Relaxed point defects in AsB2P (P3m1)

Each is one defect in a periodic cell, named by the atoms that it adds and removes. Nearby atoms may have rearranged, and its site needn't be the most stable one. Unless it was free, the lattice is the bulk crystal's, which may come from another functional.

One interstitial H atom (As18B36HP18, atomic moments summing to 0.6 μB), loosely relaxed in r2SCAN:
73
Lattice="9.8377 0 0 4.9188 8.5197 0 0 0 10.8778" pbc="T T T"
As 3.27 1.913 0.019
As 6.554 1.904 0.007
As 9.826 1.907 0.01
As 4.916 4.744 0.007
As 8.192 4.739 0.01
As 11.473 4.746 0.009
As 6.55 7.582 0.02
As 9.839 7.578 0.016
As 13.113 7.585 0.007
B 3.276 1.906 2.091
B 6.554 1.903 2.085
B 9.834 1.905 2.086
B 4.915 4.745 2.084
B 8.194 4.744 2.087
B 11.475 4.745 2.085
B 6.554 7.583 2.092
B 9.835 7.583 2.09
B 13.114 7.583 2.084
As 1.637 0.96 2.807
As 4.918 0.96 2.806
As 8.198 0.958 2.802
As 3.279 3.801 2.805
As 6.556 3.799 2.802
As 9.837 3.799 2.805
As 4.916 6.638 2.806
As 8.197 6.638 2.808
As 11.477 6.64 2.805
B 1.639 0.961 4.904
B 4.918 0.96 4.903
B 8.196 0.959 4.901
B 3.28 3.802 4.901
B 6.558 3.8 4.902
B 9.838 3.8 4.904
B 4.919 6.64 4.903
B 8.198 6.639 4.905
B 11.479 6.639 4.902
P 3.277 1.907 5.537
P 6.557 1.904 5.54
P 9.834 1.903 5.54
P 4.916 4.744 5.541
P 8.195 4.743 5.541
P 11.475 4.745 5.54
P 6.555 7.584 5.541
P 9.837 7.582 5.537
P 13.114 7.584 5.54
B 3.286 1.914 7.519
B 6.57 1.91 7.526
B 9.827 1.907 7.527
B 4.917 4.744 7.529
B 8.196 4.735 7.527
B 11.475 4.743 7.529
B 6.551 7.576 7.525
B 9.842 7.582 7.521
B 13.117 7.584 7.528
P 1.654 0.952 8.19
P 4.921 0.96 8.177
P 8.2 0.961 8.182
P 3.282 3.803 8.183
P 6.56 3.799 8.183
P 9.84 3.799 8.186
P 4.919 6.639 8.184
P 8.199 6.64 8.184
P 11.481 6.64 8.182
H 3.3 0.072 9.053
B 4.902 0.952 10.147
B 8.193 0.959 10.15
B 11.478 6.639 10.15
B 1.633 0.961 10.163
B 3.277 3.802 10.151
B 6.556 3.796 10.151
B 9.836 3.8 10.152
B 4.917 6.638 10.151
B 8.196 6.637 10.157

One interstitial H atom (As38B76HP38, charge +1), relaxed in r2SCAN:
153
Lattice="-3.2792 -5.6798 10.8778 -8.1981 -2.8399 -10.8778 1.6396 -14.1995 0" pbc="T T T"
B -6.552 -15.141 -8.794
B -6.556 -9.458 -8.794
B -8.192 -6.619 -8.794
B -6.553 -3.78 -8.793
As -4.916 -16.088 -8.071
As -6.554 -13.248 -8.074
As -8.194 -10.409 -8.071
As -6.556 -7.566 -8.072
As -8.193 -4.727 -8.072
B -8.194 -16.088 -5.976
B -4.914 -16.089 -5.974
B -6.552 -13.246 -5.978
B -3.271 -13.249 -5.976
B -8.193 -10.406 -5.977
B -4.912 -10.406 -5.976
B -6.551 -7.569 -5.976
B -8.193 -4.731 -5.976
B -4.911 -4.729 -5.977
P -8.189 -17.98 -5.337
P -6.554 -15.139 -5.342
P -3.271 -15.143 -5.343
P -8.192 -12.299 -5.344
P -4.909 -12.3 -5.344
P -6.551 -9.462 -5.34
P -3.271 -9.461 -5.34
P -8.19 -6.623 -5.339
P -4.911 -6.623 -5.342
P -6.551 -3.785 -5.342
B -4.912 -17.991 -3.352
B -6.561 -15.136 -3.351
B -3.27 -15.139 -3.354
B -8.198 -12.296 -3.357
B -4.909 -12.298 -3.357
B -1.633 -12.302 -3.351
B -9.833 -9.46 -3.352
B -6.55 -9.464 -3.352
B -3.269 -9.463 -3.353
B -8.19 -6.628 -3.351
B -4.909 -6.629 -3.356
B -3.269 -3.781 -3.355
B -8.192 -17.981 -3.347
P -6.553 -18.936 -2.699
P -8.2 -16.084 -2.699
P -4.917 -16.091 -2.727
P -9.836 -13.243 -2.7
P -6.554 -13.235 -2.716
P -3.274 -13.249 -2.699
P -8.195 -10.405 -2.701
P -4.91 -10.407 -2.699
P -1.632 -10.41 -2.699
P -9.834 -7.569 -2.697
P -6.551 -7.572 -2.699
P -3.27 -7.571 -2.7
P -4.904 -4.737 -2.714
P -1.632 -4.728 -2.698
P -3.276 -1.889 -2.699
B -4.87 -16.075 -0.779
B -6.542 -13.192 -0.759
B -4.86 -4.753 -0.756
B -6.552 -18.95 -0.73
B -9.829 -18.928 -0.732
B -8.216 -16.077 -0.73
B -1.642 -16.093 -0.732
B -3.281 -13.251 -0.733
B -9.836 -13.243 -0.734
B 0.005 -13.249 -0.731
B -8.192 -10.401 -0.735
B -4.906 -10.401 -0.733
B -1.631 -10.413 -0.732
B -9.837 -7.571 -0.731
B -6.551 -7.574 -0.733
B -3.263 -7.573 -0.734
B -0.002 -7.571 -0.732
B -1.625 -4.729 -0.732
H -5.875 -16.618 -0.297
As -9.832 -20.822 0.008
As -4.862 -18.107 0.033
As -8.188 -17.979 0.011
As -9.853 -15.132 0.008
As -3.266 -15.135 0.036
As 0.004 -15.141 0.008
As -6.645 -15.034 0.038
As -8.202 -12.291 0.011
As -4.903 -12.286 0.009
As -1.632 -12.306 0.008
As -9.834 -9.461 0.009
As -6.548 -9.465 0.007
As -3.265 -9.462 0.007
As 0.009 -9.462 0.008
As -8.194 -6.642 0.01
As -4.905 -6.641 0.01
As -1.632 -6.618 0.008
As -3.255 -3.782 0.009
As 0.007 -3.777 0.008
B -6.551 -20.827 2.086
B -8.189 -17.98 2.086
B -4.904 -17.99 2.1
B -6.557 -15.129 2.103
B -3.272 -15.14 2.1
B 0.006 -15.141 2.084
B -8.194 -12.297 2.087
B -4.911 -12.299 2.085
B -1.632 -12.302 2.083
B -6.55 -9.463 2.083
B -3.269 -9.463 2.082
B 0.009 -9.46 2.083
B -4.908 -6.626 2.086
B -1.632 -6.621 2.083
B -3.269 -3.783 2.086
As -6.556 -18.934 2.806
As -8.201 -16.09 2.807
As -4.913 -16.088 2.801
As -1.63 -16.091 2.81
As -6.554 -13.234 2.814
As -3.273 -13.243 2.81
As 0.005 -13.249 2.805
As -8.193 -10.404 2.805
As -4.91 -10.406 2.805
As -1.631 -10.409 2.803
As -6.55 -7.572 2.805
As -3.27 -7.572 2.806
As -4.902 -4.737 2.814
As -1.631 -4.73 2.806
B -3.27 -18.929 4.906
B -4.914 -16.09 4.902
B -1.633 -16.089 4.905
B -6.549 -13.246 4.906
B -3.273 -13.247 4.904
B -4.911 -10.408 4.901
B -1.634 -10.407 4.899
B -6.551 -7.569 4.901
B -3.272 -7.568 4.901
B -1.633 -4.729 4.902
P -4.91 -17.983 5.538
P -1.63 -17.982 5.542
P -3.271 -15.141 5.537
P -4.91 -12.299 5.541
P -1.633 -12.299 5.539
P -6.549 -9.461 5.536
P -3.271 -9.46 5.537
P -4.911 -6.623 5.539
P -1.633 -6.621 5.539
B -1.633 -17.982 7.528
B -3.273 -15.141 7.526
B -4.911 -12.299 7.527
B -1.638 -12.296 7.526
B -3.276 -9.458 7.524
B -4.913 -6.622 7.527
P -3.274 -18.929 8.181
P -1.634 -16.089 8.18
P -3.276 -13.248 8.18
P -3.275 -7.567 8.181
B -3.276 -7.568 10.147

One interstitial H atom (As38B76HP38, charge -1), relaxed in r2SCAN:
153
Lattice="-3.2792 -5.6798 10.8778 -8.1981 -2.8399 -10.8778 1.6396 -14.1995 0" pbc="T T T"
B -6.559 -15.145 -8.79
B -6.559 -9.468 -8.791
B -8.197 -6.63 -8.796
B -6.556 -3.787 -8.791
As -4.916 -16.091 -8.072
As -6.56 -13.254 -8.06
As -8.199 -10.415 -8.066
As -6.559 -7.577 -8.067
As -8.198 -4.741 -8.072
B -8.217 -16.084 -5.984
B -4.902 -16.082 -5.984
B -6.557 -13.271 -5.966
B -3.275 -13.25 -5.971
B -8.2 -10.419 -5.969
B -4.917 -10.418 -5.97
B -6.559 -7.58 -5.969
B -8.198 -4.754 -5.985
B -4.934 -4.726 -5.965
P -8.146 -17.956 -5.307
P -6.558 -15.201 -5.312
P -3.269 -15.143 -5.339
P -8.19 -12.312 -5.337
P -4.921 -12.313 -5.337
P -6.556 -9.472 -5.335
P -3.281 -9.465 -5.336
P -8.199 -6.635 -5.338
P -4.923 -6.619 -5.336
P -6.606 -3.758 -5.312
H -6.564 -17.047 -4.542
B -8.191 -17.983 -3.345
B -4.929 -17.982 -3.348
B -6.56 -15.157 -3.348
B -3.272 -15.144 -3.349
B -8.197 -12.306 -3.347
B -4.918 -12.305 -3.348
B -1.638 -12.305 -3.349
B -9.841 -9.468 -3.348
B -6.559 -9.471 -3.347
B -3.282 -9.467 -3.349
B -8.2 -6.635 -3.348
B -4.921 -6.629 -3.347
B -3.279 -3.791 -3.347
P -6.561 -18.94 -2.694
P -8.207 -16.091 -2.694
P -4.914 -16.091 -2.697
P -9.839 -13.252 -2.695
P -3.28 -13.252 -2.695
P -6.559 -13.248 -2.691
P -8.203 -10.415 -2.695
P -4.919 -10.415 -2.695
P -1.644 -10.413 -2.696
P -9.843 -7.577 -2.695
P -6.56 -7.579 -2.695
P -3.285 -7.576 -2.696
P -4.916 -4.739 -2.691
P -1.641 -4.732 -2.696
P -3.278 -1.897 -2.694
B -9.844 -18.935 -0.724
B -6.559 -18.936 -0.728
B -8.202 -16.093 -0.727
B -4.914 -16.09 -0.73
B -1.639 -16.094 -0.727
B -9.837 -13.255 -0.728
B -3.28 -13.252 -0.728
B 0.001 -13.255 -0.728
B -6.559 -13.25 -0.726
B -8.199 -10.414 -0.727
B -4.92 -10.414 -0.727
B -1.64 -10.413 -0.729
B -9.84 -7.574 -0.727
B -6.559 -7.575 -0.728
B -3.281 -7.574 -0.728
B -0.002 -7.573 -0.727
B -4.915 -4.736 -0.726
B -1.64 -4.734 -0.729
As -9.838 -20.825 0.012
As -8.197 -17.987 0.01
As -4.917 -17.984 0.008
As -9.837 -15.147 0.011
As -6.557 -15.148 0.008
As -3.276 -15.144 0.012
As 0.002 -15.148 0.011
As -8.197 -12.306 0.012
As -4.918 -12.306 0.012
As -1.638 -12.305 0.007
As -9.836 -9.466 0.011
As -6.558 -9.468 0.01
As -3.278 -9.467 0.008
As -0.001 -9.466 0.014
As -8.196 -6.627 0.009
As -4.918 -6.627 0.011
As -1.64 -6.626 0.009
As -3.277 -3.788 0.011
As 0.002 -3.791 0.008
B -6.555 -20.825 2.082
B -8.2 -17.988 2.087
B -4.916 -17.984 2.085
B -6.558 -15.146 2.086
B -3.275 -15.145 2.088
B 0 -15.147 2.087
B -8.2 -12.304 2.088
B -4.92 -12.305 2.087
B -1.642 -12.305 2.081
B -6.56 -9.468 2.086
B -3.279 -9.467 2.086
B 0.001 -9.467 2.089
B -4.917 -6.627 2.087
B -1.639 -6.628 2.086
B -3.277 -3.783 2.088
As -6.557 -18.932 2.808
As -8.198 -16.096 2.809
As -4.919 -16.092 2.81
As -1.64 -16.092 2.819
As -6.563 -13.253 2.809
As -3.282 -13.252 2.81
As -0.008 -13.251 2.806
As -8.199 -10.414 2.819
As -4.922 -10.413 2.81
As -1.642 -10.414 2.81
As -6.558 -7.575 2.809
As -3.28 -7.575 2.809
As -4.918 -4.733 2.809
As -1.641 -4.736 2.809
B -3.273 -18.931 4.907
B -4.918 -16.09 4.908
B -1.626 -16.082 4.913
B -6.567 -13.252 4.908
B -3.287 -13.251 4.907
B -4.924 -10.41 4.908
B -1.642 -10.41 4.908
B -6.554 -7.576 4.907
B -3.278 -7.575 4.907
B -1.643 -4.738 4.908
P -4.914 -17.982 5.542
P -1.635 -17.977 5.543
P -3.271 -15.147 5.541
P -4.924 -12.306 5.541
P -1.648 -12.303 5.54
P -6.566 -9.472 5.542
P -3.279 -9.465 5.542
P -4.914 -6.625 5.542
P -1.639 -6.629 5.543
B -1.643 -17.987 7.531
B -3.284 -15.146 7.531
B -4.925 -12.306 7.53
B -1.649 -12.303 7.53
B -3.278 -9.466 7.53
B -4.918 -6.628 7.53
P -3.279 -18.937 8.183
P -1.652 -16.096 8.189
P -3.288 -13.252 8.183
P -3.28 -7.576 8.184
B -3.279 -7.576 10.151
